Relaxed structures: AuNO2F6

Hydrostatic pressure was applied to AuNO2F6. The atoms and the lattice relaxed at each pressure.

AuNO2F6 (P2/m), relaxed in rVV10 (our DFT code):
{"group": "P2/m", "cell": {"a": 4.816, "b": 5.56, "c": 4.909, "beta": 92.77}, "sites": [["Au", "1a", 0, 0, 0], ["F", "2m", 0.253, 0, 0.3219], ["F", "4o", 0.2192, 0.2537, 0.8419], ["N", "1h", 0.5, 0.5, 0.5], ["O", "2n", 0.3161, 0.5, 0.3476]]}

AuNO2F6 (P2/m), relaxed in HSE06+D3(BJ) (our DFT code):
{"group": "P2/m", "cell": {"a": 4.978, "b": 5.55, "c": 5.011, "beta": 91.51}, "sites": [["Au", "1a", 0, 0, 0], ["F", "2m", 0.2399, 0, 0.7133], ["F", "4o", 0.2064, 0.2449, 0.1694], ["N", "1h", 0.5, 0.5, 0.5], ["O", "2n", 0.3376, 0.5, 0.6462]]}

AuNO2F6 (P2/m), relaxed in PBEsol+D3(BJ) (SIESTA):
{"group": "P2/m", "cell": {"a": 4.745, "b": 5.495, "c": 4.841, "beta": 93.66}, "sites": [["Au", "1a", 0, 0, 0], ["F", "2m", 0.2604, 0, 0.3226], ["F", "4o", 0.215, 0.2558, 0.8403], ["N", "1h", 0.5, 0.5, 0.5], ["O", "2n", 0.312, 0.5, 0.3393]]}

AuNO2F6 (P2/m), at 0.5 GPa, relaxed in r2SCAN+D3(BJ) (our DFT code):
{"group": "P2/m", "cell": {"a": 4.736, "b": 5.5, "c": 4.84, "beta": 92.12}, "sites": [["Au", "1a", 0, 0, 0], ["F", "2m", 0.2528, 0, 0.3162], ["F", "4o", 0.2173, 0.2512, 0.8392], ["N", "1h", 0.5, 0.5, 0.5], ["O", "2n", 0.3169, 0.5, 0.3485]]}

AuNO2F6 (P2/m), at 0.5 GPa, relaxed in rVV10 (our DFT code):
{"group": "P2/m", "cell": {"a": 4.758, "b": 5.544, "c": 4.874, "beta": 93.31}, "sites": [["Au", "1a", 0, 0, 0], ["F", "2m", 0.2565, 0, 0.3262], ["F", "4o", 0.2208, 0.2547, 0.8425], ["N", "1h", 0.5, 0.5, 0.5], ["O", "2n", 0.3117, 0.5, 0.3473]]}

AuNO2F6 (P2/m), at 0.5 GPa, relaxed in HSE06+D3(BJ) (our DFT code):
{"group": "P2/m", "cell": {"a": 4.878, "b": 5.53, "c": 4.934, "beta": 90.26}, "sites": [["Au", "1a", 0, 0, 0], ["F", "2m", 0.2486, 0, 0.295], ["F", "4o", 0.2071, 0.2465, 0.8319], ["N", "1h", 0.5, 0.5, 0.5], ["O", "2n", 0.3306, 0.5, 0.3507]]}

AuNO2F6 (P2/m), at 0.5 GPa, relaxed in PBEsol+D3(BJ) (SIESTA):
{"group": "P2/m", "cell": {"a": 4.702, "b": 5.474, "c": 4.8, "beta": 93.92}, "sites": [["Au", "1a", 0, 0, 0], ["F", "2m", 0.26, 0, 0.3286], ["F", "4o", 0.2186, 0.2568, 0.8424], ["N", "1h", 0.5, 0.5, 0.5], ["O", "2n", 0.308, 0.5, 0.3396]]}

AuNO2F6 (P2/m), at 1 GPa, relaxed in r2SCAN+D3(BJ) (our DFT code):
{"group": "P2/m", "cell": {"a": 4.688, "b": 5.482, "c": 4.809, "beta": 92.58}, "sites": [["Au", "1a", 0, 0, 0], ["F", "2m", 0.2551, 0, 0.3204], ["F", "4o", 0.2192, 0.2522, 0.8401], ["N", "1h", 0.5, 0.5, 0.5], ["O", "2n", 0.313, 0.5, 0.3484]]}

AuNO2F6 (P2/m), at 1 GPa, relaxed in rVV10 (our DFT code):
{"group": "P2/m", "cell": {"a": 4.713, "b": 5.527, "c": 4.845, "beta": 93.64}, "sites": [["Au", "1a", 0, 0, 0], ["F", "2m", 0.2582, 0, 0.3299], ["F", "4o", 0.2227, 0.2557, 0.8433], ["N", "1h", 0.5, 0.5, 0.5], ["O", "2n", 0.3082, 0.5, 0.3474]]}

AuNO2F6 (P2/m), at 1 GPa, relaxed in HSE06+D3(BJ) (our DFT code):
{"group": "P2/m", "cell": {"a": 4.808, "b": 5.51, "c": 4.89, "beta": 91.13}, "sites": [["Au", "1a", 0, 0, 0], ["F", "2m", 0.2509, 0, 0.3025], ["F", "4o", 0.2104, 0.2477, 0.8348], ["N", "1h", 0.5, 0.5, 0.5], ["O", "2n", 0.3246, 0.5, 0.3507]]}

AuNO2F6 (P2/m), at 1 GPa, relaxed in PBEsol+D3(BJ) (SIESTA):
{"group": "P2/m", "cell": {"a": 4.66, "b": 5.456, "c": 4.775, "beta": 94.1}, "sites": [["Au", "1a", 0, 0, 0], ["F", "2m", 0.2607, 0, 0.3321], ["F", "4o", 0.2206, 0.2578, 0.8431], ["N", "1h", 0.5, 0.5, 0.5], ["O", "2n", 0.3044, 0.5, 0.3404]]}

AuNO2F6 (P2/m), at 1.5 GPa, relaxed in r2SCAN+D3(BJ) (our DFT code):
{"group": "P2/m", "cell": {"a": 4.647, "b": 5.466, "c": 4.783, "beta": 92.91}, "sites": [["Au", "1a", 0, 0, 0], ["F", "2m", 0.2569, 0, 0.3237], ["F", "4o", 0.2208, 0.2531, 0.8408], ["N", "1h", 0.5, 0.5, 0.5], ["O", "2n", 0.3098, 0.5, 0.3483]]}

AuNO2F6 (P2/m), at 1.5 GPa, relaxed in rVV10 (our DFT code):
{"group": "P2/m", "cell": {"a": 4.676, "b": 5.511, "c": 4.82, "beta": 93.86}, "sites": [["Au", "1a", 0, 0, 0], ["F", "2m", 0.2596, 0, 0.3329], ["F", "4o", 0.2243, 0.2565, 0.8438], ["N", "1h", 0.5, 0.5, 0.5], ["O", "2n", 0.3053, 0.5, 0.3475]]}

AuNO2F6 (P2/m), at 1.5 GPa, relaxed in HSE06+D3(BJ) (our DFT code):
{"group": "P2/m", "cell": {"a": 4.75, "b": 5.491, "c": 4.855, "beta": 91.75}, "sites": [["Au", "1a", 0, 0, 0], ["F", "2m", 0.2528, 0, 0.3082], ["F", "4o", 0.2131, 0.2488, 0.8369], ["N", "1h", 0.5, 0.5, 0.5], ["O", "2n", 0.3198, 0.5, 0.3508]]}

AuNO2F6 (P2/m), at 1.5 GPa, relaxed in PBEsol+D3(BJ) (SIESTA):
{"group": "P2/m", "cell": {"a": 4.628, "b": 5.441, "c": 4.751, "beta": 94.2}, "sites": [["Au", "1a", 0, 0, 0], ["F", "2m", 0.2597, 0, 0.336], ["F", "4o", 0.2236, 0.2584, 0.8447], ["N", "1h", 0.5, 0.5, 0.5], ["O", "2n", 0.3014, 0.5, 0.3414]]}

AuNO2F6 (P2/m), at 2 GPa, relaxed in r2SCAN+D3(BJ) (our DFT code) (doubtful):
{"group": "P2/m", "cell": {"a": 4.613, "b": 5.451, "c": 4.76, "beta": 93.17}, "sites": [["Au", "1a", 0, 0, 0], ["F", "2m", 0.2584, 0, 0.3266], ["F", "4o", 0.2222, 0.254, 0.8413], ["N", "1h", 0.5, 0.5, 0.5], ["O", "2n", 0.3073, 0.5, 0.3481]]}

AuNO2F6 (P2/m), at 2 GPa, relaxed in rVV10 (our DFT code):
{"group": "P2/m", "cell": {"a": 4.643, "b": 5.496, "c": 4.798, "beta": 94.03}, "sites": [["Au", "1a", 0, 0, 0], ["F", "2m", 0.2607, 0, 0.3354], ["F", "4o", 0.2257, 0.2573, 0.8442], ["N", "1h", 0.5, 0.5, 0.5], ["O", "2n", 0.3029, 0.5, 0.3475]]}

AuNO2F6 (P2/m), at 2 GPa, relaxed in HSE06+D3(BJ) (our DFT code):
{"group": "P2/m", "cell": {"a": 4.703, "b": 5.474, "c": 4.826, "beta": 92.21}, "sites": [["Au", "1a", 0, 0, 0], ["F", "2m", 0.2541, 0, 0.3129], ["F", "4o", 0.2156, 0.2497, 0.8386], ["N", "1h", 0.5, 0.5, 0.5], ["O", "2n", 0.3158, 0.5, 0.3511]]}

AuNO2F6 (P2/m), at 2 GPa, relaxed in PBEsol+D3(BJ) (SIESTA):
{"group": "P2/m", "cell": {"a": 4.592, "b": 5.431, "c": 4.728, "beta": 94.28}, "sites": [["Au", "1a", 0, 0, 0], ["F", "2m", 0.2608, 0, 0.3387], ["F", "4o", 0.2255, 0.2588, 0.845], ["N", "1h", 0.5, 0.5, 0.5], ["O", "2n", 0.2995, 0.5, 0.3407]]}
